Relaxed structures: CaMgCu2P2

One point defect at a time was put into CaMgCu2P2: P interstitial; Ca interstitial. The perfect cell has 24 atoms. Its lattice was held, and the atoms relaxed.

CaMgCu2P2 (P-3m1), relaxed in BEEF-vdW (VASP):
{"group": "P-3m1", "cell": {"a": 4.022, "c": 7.354}, "sites": [["Ca", "1a", 0, 0, 0], ["Cu", "2d", "1/3", "2/3", 0.2905], ["Mg", "1b", 0, 0, 0.5], ["P", "2d", "1/3", "2/3", 0.7383]]}

CaMgCu2P2 (P-3m1), relaxed in r2SCAN+rVV10 (our DFT code):
{"group": "P-3m1", "cell": {"a": 3.956, "c": 7.304}, "sites": [["Ca", "1a", 0, 0, 0], ["Cu", "2d", "1/3", "2/3", 0.2866], ["Mg", "1b", 0, 0, 0.5], ["P", "2d", "1/3", "2/3", 0.7372]]}

A neutral P interstitial in CaMgCu2P2 (P-3m1), 24-atom cell, relaxed in r2SCAN (our DFT code):
25
Lattice="0 0 -7.358 3.9633 -6.8647 0 -7.9266 0 0" pbc="T T T"
P 2.193 -5.891 -6.761
Cu -4.095 -4.655 -5.648
P -4.035 -2.295 -5.635
Cu -2.021 -1.063 -5.648
P -2.072 -5.72 -5.395
P -0.087 -2.283 -5.395
Cu -6.005 -1.158 -5.245
P 1.73 -5.624 -4.658
Cu -0.251 -4.48 -4.518
Mg 3.846 -6.845 -3.8
Mg -2.361 -3.262 -3.835
Mg -5.665 -3.399 -3.656
Mg -3.894 -0.331 -3.656
Cu -1.918 -5.731 -2.518
Cu -0.001 -2.41 -2.518
P -5.891 -1.224 -2.173
P -3.868 -4.621 -1.98
P 0.007 -4.629 -1.984
P -1.937 -1.277 -1.98
Cu 2.034 -5.799 -1.931
Cu -3.913 -2.366 -1.915
Ca -7.607 -0.233 -0.258
Ca -0.203 -6.839 -0.109
Ca 1.817 -3.342 -0.109
Ca -1.899 -3.528 -0.02

A neutral P interstitial in CaMgCu2P2 (P-3m1), 24-atom cell, relaxed in PBEsol (VASP):
25
Lattice="0 0 -7.2508 3.9498 -6.8413 0 -7.8997 0 0" pbc="T T T"
P 2.215 -5.888 -6.729
Cu -4.096 -4.632 -5.584
P -4.035 -2.279 -5.599
Cu -2.028 -1.05 -5.584
P -2.088 -5.693 -5.294
P -0.105 -2.259 -5.294
Cu -5.987 -1.153 -5.047
P 1.677 -5.577 -4.647
Cu -0.277 -4.449 -4.454
Mg -2.381 -3.234 -3.777
Mg 3.776 -6.789 -3.746
Mg -5.598 -3.425 -3.567
Mg -3.824 -0.353 -3.567
Cu -1.898 -5.72 -2.594
Cu 0.013 -2.41 -2.594
P -5.856 -1.228 -2.165
P 0.015 -4.617 -1.962
Cu 2.029 -5.781 -1.888
P -3.834 -4.626 -1.923
P -1.902 -1.28 -1.923
Cu -3.89 -2.363 -1.805
Ca -7.536 -0.258 -0.239
Ca -0.224 -6.783 -0.081
Ca 1.771 -3.327 -0.081
Ca -1.873 -3.527 -0.016

A neutral P interstitial in CaMgCu2P2 (P-3m1), 24-atom cell, relaxed in BEEF-vdW (VASP):
25
Lattice="0 0 -7.3538 4.0217 -6.9657 0 -8.0433 0 0" pbc="T T T"
P 2.216 -5.972 -6.737
Cu -4.142 -4.718 -5.663
Cu -2.049 -1.093 -5.663
P -4.098 -2.327 -5.631
P -2.107 -5.804 -5.405
P -0.091 -2.313 -5.405
Cu -6.096 -1.173 -5.181
P 1.72 -5.686 -4.632
Cu -0.281 -4.531 -4.522
Mg 3.877 -6.931 -3.827
Mg -2.417 -3.298 -3.827
Mg -5.711 -3.464 -3.629
Mg -3.919 -0.361 -3.629
Cu -1.932 -5.816 -2.601
Cu 0.007 -2.458 -2.601
P -5.97 -1.246 -2.158
Cu 2.06 -5.882 -1.954
P -3.909 -4.7 -1.972
P -1.948 -1.304 -1.972
P 0.009 -4.698 -1.945
Cu -3.964 -2.404 -1.861
Ca -7.736 -0.226 -0.269
Ca -0.212 -6.926 -0.094
Ca 1.828 -3.393 -0.094
Ca -1.909 -3.591 -0.032

A neutral P interstitial in CaMgCu2P2 (P-3m1), 24-atom cell, relaxed in r2SCAN+rVV10 (our DFT code):
25
Lattice="0 0 -7.3043 3.9557 -6.8515 0 -7.9115 0 0" pbc="T T T"
P 2.2 -5.886 -6.734
Cu -4.092 -4.642 -5.615
P -4.033 -2.287 -5.605
Cu -2.023 -1.058 -5.615
P -2.077 -5.706 -5.347
P -0.094 -2.272 -5.347
Cu -5.996 -1.154 -5.163
P 1.709 -5.602 -4.642
Cu -0.26 -4.465 -4.489
Mg 3.815 -6.819 -3.77
Mg -2.364 -3.251 -3.807
Mg -5.636 -3.408 -3.615
Mg -3.864 -0.339 -3.615
Cu -1.908 -5.725 -2.545
Cu 0.007 -2.409 -2.545
P -5.872 -1.226 -2.165
P -3.852 -4.619 -1.961
P 0.008 -4.62 -1.967
P -1.923 -1.279 -1.961
Cu 2.029 -5.788 -1.905
Cu -3.9 -2.364 -1.874
Ca -7.576 -0.242 -0.252
Ca -0.213 -6.815 -0.097
Ca 1.798 -3.331 -0.097
Ca -1.889 -3.525 -0.02

A neutral Ca interstitial in CaMgCu2P2 (P-3m1), 24-atom cell, relaxed in r2SCAN (our DFT code):
25
Lattice="0 0 -7.358 3.9633 -6.8647 0 -7.9266 0 0" pbc="T T T"
Mg -1.818 -1.05 -5.901
P -1.851 -5.645 -5.495
P 2.134 -5.527 -5.473
P 0.243 -2.253 -5.473
Cu 0.139 -4.496 -5.431
Cu -3.83 -4.438 -5.401
Cu -5.758 -1.098 -5.401
P -3.807 -2.198 -5.203
Ca -3.849 -6.799 -3.699
Mg -0.184 -6.548 -3.687
Mg -1.799 -3.75 -3.687
Mg -5.861 -3.384 -3.659
Cu -2.357 -1.361 -3.505
Cu 2.006 -5.733 -1.991
Cu 0.001 -2.261 -1.991
Cu -1.913 -5.681 -1.926
P -3.913 -4.537 -1.94
P 0.078 -4.532 -1.914
Cu -3.912 -2.258 -1.938
P -5.885 -1.12 -1.94
P -1.866 -1.077 -1.376
Ca -0.047 -6.745 -0.058
Ca -1.901 -3.533 -0.058
Ca -5.839 -3.371 -0.072
Ca -3.698 -6.712 -0.039

A neutral Ca interstitial in CaMgCu2P2 (P-3m1), 24-atom cell, relaxed in PBEsol (VASP):
25
Lattice="0 0 -7.2508 3.9498 -6.8413 0 -7.8997 0 0" pbc="T T T"
Mg -1.815 -1.048 -5.904
P -1.858 -5.634 -5.427
Cu 0.124 -4.489 -5.35
P 2.108 -5.53 -5.346
Cu -3.831 -4.429 -5.315
P 0.215 -2.251 -5.346
Cu -5.751 -1.103 -5.315
P -3.795 -2.191 -5.131
Ca -3.814 -6.763 -3.643
Mg -0.187 -6.537 -3.623
Mg -1.805 -3.735 -3.623
Mg -5.849 -3.377 -3.593
Cu -2.302 -1.329 -3.511
Cu 2.004 -5.708 -1.973
Cu 0.009 -2.252 -1.973
Cu -1.901 -5.658 -1.883
P -3.898 -4.515 -1.903
Cu -3.877 -2.239 -1.944
P -5.859 -1.118 -1.903
P 0.084 -4.512 -1.847
P -1.854 -1.071 -1.372
Ca -0.055 -6.724 -0.057
Ca -1.901 -3.527 -0.057
Ca -5.812 -3.356 -0.054
Ca -3.678 -6.685 -0.042

A neutral Ca interstitial in CaMgCu2P2 (P-3m1), 24-atom cell, relaxed in BEEF-vdW (VASP):
25
Lattice="0 0 -7.3538 4.0217 -6.9657 0 -8.0433 0 0" pbc="T T T"
Mg -1.843 -1.064 -5.924
P -1.881 -5.73 -5.496
P 2.161 -5.627 -5.451
P 0.229 -2.281 -5.451
Cu 0.142 -4.562 -5.401
Cu -3.899 -4.497 -5.408
Cu -5.844 -1.128 -5.408
P -3.852 -2.224 -5.217
Ca -3.886 -6.887 -3.706
Mg -0.201 -6.665 -3.685
Mg -1.851 -3.807 -3.685
Mg -5.934 -3.426 -3.661
Cu -2.361 -1.363 -3.498
Cu 2.032 -5.826 -2.012
Cu -0.008 -2.293 -2.012
Cu -1.939 -5.763 -1.918
P -3.971 -4.601 -1.941
P 0.08 -4.597 -1.919
Cu -3.965 -2.289 -1.919
P -5.97 -1.138 -1.941
P -1.887 -1.089 -1.326
Ca -0.05 -6.834 -0.06
Ca -1.921 -3.592 -0.06
Ca -5.943 -3.431 -0.072
Ca -3.743 -6.805 -0.045

A neutral Ca interstitial in CaMgCu2P2 (P-3m1), 24-atom cell, relaxed in r2SCAN+rVV10 (our DFT code):
25
Lattice="0 0 -7.3043 3.9557 -6.8515 0 -7.9115 0 0" pbc="T T T"
Mg -1.816 -1.048 -5.885
P -1.851 -5.636 -5.454
P 2.124 -5.523 -5.424
Cu 0.135 -4.49 -5.391
Cu -3.827 -4.432 -5.357
P 0.234 -2.25 -5.424
Cu -5.751 -1.098 -5.357
P -3.8 -2.194 -5.175
Ca -3.842 -6.786 -3.669
Mg -0.181 -6.538 -3.657
Mg -1.797 -3.74 -3.657
Mg -5.852 -3.379 -3.63
Cu -2.345 -1.354 -3.495
Cu 2.004 -5.72 -1.977
Cu 0.004 -2.256 -1.977
Cu -1.907 -5.669 -1.909
P -3.904 -4.525 -1.926
P 0.08 -4.522 -1.891
Cu -3.897 -2.25 -1.929
P -5.871 -1.119 -1.926
P -1.859 -1.073 -1.368
Ca -0.049 -6.733 -0.055
Ca -1.9 -3.527 -0.055
Ca -5.823 -3.362 -0.066
Ca -3.688 -6.697 -0.038
